Relaxed structures from a DFT study of Sn on Si's site in SiO2 (P3221)

They can include metastable forms and reference structures, such as a clean host or a free molecule. Learned potentials proposed many of the starting structures, and made any amorphous part.

A periodic cell (O96Si47Sn, charge -1, net moment 1 μB), relaxed in HSE06:
144
Lattice="-12.2981 4.2602 0 -2.4596 -12.7805 0 7.3788 4.2602 10.8321" pbc="T T T"
Si -6.004 -10.529 0.026
Si -8.459 -6.301 0.034
Si -11.017 -2.051 0.009
Si -6.085 -1.995 0.021
Si -1.183 -2.022 0.023
Si -8.55 2.279 0.001
Sn -13.605 -5.939 0.076
O -6.989 -6.015 0.632
O -2.15 -6.028 0.624
O -11.689 -5.885 0.567
O -12.008 2.425 0.622
O -7.083 2.508 0.631
O -4.56 -10.363 0.707
O -4.641 -1.783 0.697
O -9.589 -1.73 0.69
O -4.613 1.796 1.146
O -4.568 -6.781 1.172
O -12.015 -2.567 1.168
O -7.115 -2.481 1.158
O -2.178 -2.468 1.216
O -9.535 1.769 1.175
O -9.379 -6.825 1.25
O -2.185 -11.41 1.506
Si -10.884 -6.505 1.779
Si -6.025 -6.545 1.808
Si -1.171 -6.543 1.796
Si -8.557 -2.223 1.824
Si -11.001 1.997 1.798
Si -6.07 2.022 1.784
Si -3.63 -10.912 1.935
Si -3.645 -2.302 1.855
O -11.559 -7.858 2.353
O -6.568 -7.926 2.426
O -6.574 0.636 2.43
O -1.727 -7.905 2.454
O -4.124 -3.72 2.451
O -9.039 -3.611 2.474
O -11.485 0.613 2.469
O -1.935 0.596 2.554
O -1.069 -5.414 2.945
O 1.322 -1.118 2.926
O -6.003 3.135 2.949
O -3.582 -9.706 3.037
O -10.807 -5.473 3.034
O -5.981 -5.455 2.998
O -8.459 -1.095 2.974
O -3.655 -1.255 3.083
Si -10.052 4.327 3.502
Si -7.502 -8.529 3.595
Si -2.641 -8.547 3.625
Si -9.928 -4.28 3.64
Si -5.053 -4.308 3.636
Si -0.132 -4.285 3.606
Si -7.487 0.023 3.611
Si -2.759 -0.084 3.731
O 1.341 1.177 4.233
O -8.405 -7.377 4.262
O -3.555 -7.395 4.279
O -10.886 -3.16 4.286
O -5.976 -3.15 4.258
O -1.067 -3.149 4.256
O -8.376 1.182 4.283
O -3.701 1.016 4.424
O -9.105 3.703 4.643
O -6.533 -0.643 4.723
O -4.09 3.602 4.723
O -1.671 -9.117 4.785
O -8.958 -4.861 4.791
O -4.141 -4.917 4.818
O 0.789 -4.922 4.766
O -1.753 -0.685 4.838
Si -8.52 2.393 5.341
Si -8.495 -6.266 5.425
Si 1.319 -6.289 5.429
Si -1.175 -2.059 5.44
Si -6.048 -2.016 5.407
Si 1.294 2.269 5.409
Si -3.624 -6.3 5.459
Si -3.665 2.241 5.466
O -7.074 2.859 5.902
O -7.052 -6.057 6.098
O -2.173 -6.039 6.106
O -9.546 -1.756 6.099
O -4.605 -1.792 6.084
O 0.271 -1.773 6.079
O -2.204 2.436 6.109
O 2.747 2.491 6.064
O -7.086 -2.49 6.539
O 2.777 -2.352 6.515
O -4.622 -6.843 6.604
O 0.296 -6.798 6.565
O -2.163 -2.618 6.579
O 0.287 1.77 6.565
O -4.712 1.889 6.633
O -7.08 6.037 6.557
Si -6.219 2.188 7.096
Si -1.134 -6.521 7.242
Si -3.606 -2.327 7.241
Si -8.507 -2.239 7.243
Si 1.335 -2.214 7.207
Si -1.155 1.979 7.248
Si 3.77 2.018 7.215
Si -6.07 -6.579 7.265
O -7.04 0.852 7.408
O -1.66 -7.885 7.91
O -4.135 -3.705 7.864
O -9.021 -3.622 7.889
O 0.883 -3.613 7.87
O -1.612 0.593 7.917
O 3.266 0.648 7.894
O -4.191 4.831 7.89
O -5.974 -5.486 8.426
O -0.984 -5.39 8.377
O 3.88 -5.377 8.393
O -3.459 -1.19 8.369
O 1.383 -1.099 8.371
O -6.145 3.145 8.392
O -1.07 3.123 8.385
O 3.849 3.152 8.356
Si -7.516 0.173 8.797
Si 2.336 -8.514 9.031
Si -5.117 -4.253 9.042
Si -0.04 -4.26 9.03
Si 2.323 0.02 9.042
Si -5.143 4.225 9.047
Si -0.151 4.266 9.048
Si -2.559 -0.057 9.059
O -6.093 -3.134 9.559
O 3.796 -3.088 9.619
O -6.174 -0.139 9.576
O 1.402 -7.385 9.691
O -0.991 -3.15 9.697
O -3.463 1.108 9.69
O 1.384 1.159 9.684
O -6.066 5.364 9.71
O -1.095 5.397 9.689
O -4.154 -4.87 10.2
O 0.907 -4.882 10.178
O -1.623 -0.674 10.217
O 3.235 -0.61 10.212
O -4.216 3.56 10.184
O 0.786 3.648 10.207
O 5.693 3.609 10.192
Si 3.773 -2.01 10.809

A periodic cell (O96Si47Sn), relaxed in HSE06:
144
Lattice="-12.2981 4.2602 0 -2.4596 -12.7805 0 7.3788 4.2602 10.8321" pbc="T T T"
Si -8.462 -6.278 0.022
O -4.588 -10.288 0.643
O -6.993 -6 0.613
O -2.176 -6.013 0.579
O -11.646 -5.844 0.644
O -4.642 -1.776 0.642
O -12.016 2.501 0.634
O -7.092 2.511 0.625
O -9.575 -1.774 0.663
O -12.033 -2.543 1.141
O -7.1 -2.494 1.132
O -9.552 1.767 1.139
O -4.615 1.81 1.14
O -4.581 -6.747 1.173
O -2.182 -2.483 1.152
O -9.359 -6.811 1.26
O -2.187 -11.102 1.412
Si -6.04 -6.512 1.81
Si -1.197 -6.534 1.753
Si -3.641 -2.275 1.804
Si -8.539 -2.247 1.804
Si -11.006 2.006 1.786
Si -6.075 2.03 1.78
Si -3.684 -10.783 1.89
Si -10.827 -6.512 1.856
O -11.542 -7.863 2.373
O -6.574 -7.892 2.442
O -1.726 -7.927 2.383
O 0.774 -3.635 2.433
O -6.577 0.645 2.427
O -4.135 -3.663 2.456
O -9.028 -3.629 2.469
O -1.824 0.638 2.486
O -1.103 -5.414 2.915
O 1.366 -1.12 2.928
O -6.011 3.151 2.936
O -3.649 -9.628 3.018
O -5.998 -5.406 2.984
O -3.607 -1.18 2.989
O -8.444 -1.116 2.95
O -10.779 -5.479 3.091
Si -10.002 4.296 3.55
Si -7.521 -8.51 3.594
Si -2.637 -8.511 3.587
Si -5.07 -4.261 3.629
Si -0.165 -4.28 3.574
Si -7.501 0.02 3.592
Si -9.902 -4.26 3.664
Si -2.698 -0.033 3.652
O -8.45 -7.366 4.244
O -3.509 -7.319 4.211
O -1.089 -3.14 4.237
O -8.432 1.16 4.244
O 1.37 1.159 4.229
O -10.876 -3.145 4.289
O -6.001 -3.113 4.264
O -3.635 1.08 4.332
O -1.688 -9.132 4.735
O 0.766 -4.912 4.728
O -6.555 -0.605 4.739
O -4.137 3.623 4.747
O -9.053 3.676 4.692
O -4.158 -4.873 4.812
O -8.931 -4.832 4.816
O -1.709 -0.648 4.764
Si -8.502 -6.262 5.419
Si -3.606 -6.259 5.416
Si 1.306 -6.26 5.416
Si -6.068 -1.982 5.414
Si -1.153 -2.019 5.395
Si -8.529 2.315 5.364
Si -3.654 2.252 5.439
Si 1.286 2.27 5.393
O 0.302 -1.752 6.028
O -7.079 2.632 5.989
O -7.044 -6.093 6.067
O -2.164 -5.999 6.078
O -4.616 -1.771 6.082
O -9.558 -1.708 6.084
O -2.197 2.469 6.082
O 2.733 2.51 6.054
O -4.595 -6.867 6.537
O 2.77 -2.434 6.533
O 0.272 1.765 6.542
O -7.09 6.045 6.548
O 0.293 -6.763 6.564
O -2.139 -2.519 6.565
O -7.098 -2.436 6.566
O -4.666 1.811 6.612
Si -6.04 -6.631 7.201
Si -1.15 -6.506 7.223
Si -3.593 -2.3 7.212
Si -8.543 -2.215 7.231
Si 1.317 -2.218 7.193
Si -1.167 1.988 7.227
Si 3.757 2.025 7.201
Si -6.144 2.074 7.177
O -6.773 0.695 7.712
O -4.074 -3.718 7.807
O 0.81 -3.602 7.844
O -4.141 4.788 7.848
O -1.676 -7.883 7.868
O -9.048 -3.606 7.862
O -1.662 0.603 7.889
O 3.255 0.649 7.868
O 1.376 -1.096 8.35
O -5.924 -5.533 8.364
O -1.041 -5.386 8.377
O 3.811 -5.378 8.419
O -3.514 -1.201 8.4
O -6.085 3.128 8.395
O -1.075 3.119 8.376
O 3.835 3.152 8.35
Si -5.047 -4.325 8.944
Si -7.649 0.153 8.95
Si 2.317 -8.506 9.011
Si -0.1 -4.245 9.011
Si -2.584 -0.047 9.045
Si 2.293 0.048 9.015
Si -5.093 4.228 9.026
Si -0.156 4.274 9.02
O -6.072 -3.189 9.421
O 3.679 -2.968 9.55
O 1.343 1.199 9.619
O -1.099 5.42 9.649
O 1.386 -7.376 9.674
O -1.041 -3.13 9.688
O -3.532 1.087 9.68
O -5.994 5.395 9.668
O -4.151 -4.857 10.183
O 0.855 -4.863 10.153
O -1.65 -0.657 10.21
O 3.185 -0.532 10.231
O -6.663 -0.237 10.156
O -4.166 3.584 10.175
O 5.703 3.633 10.162
O 0.769 3.675 10.198
Si 1.333 -6.245 10.821
Sn -6.027 -1.898 10.826
Si 3.723 -1.939 10.801
Si -3.635 2.214 10.828
Si 1.284 2.28 10.815
Si 6.209 2.257 10.822
Si -1.169 6.534 10.815
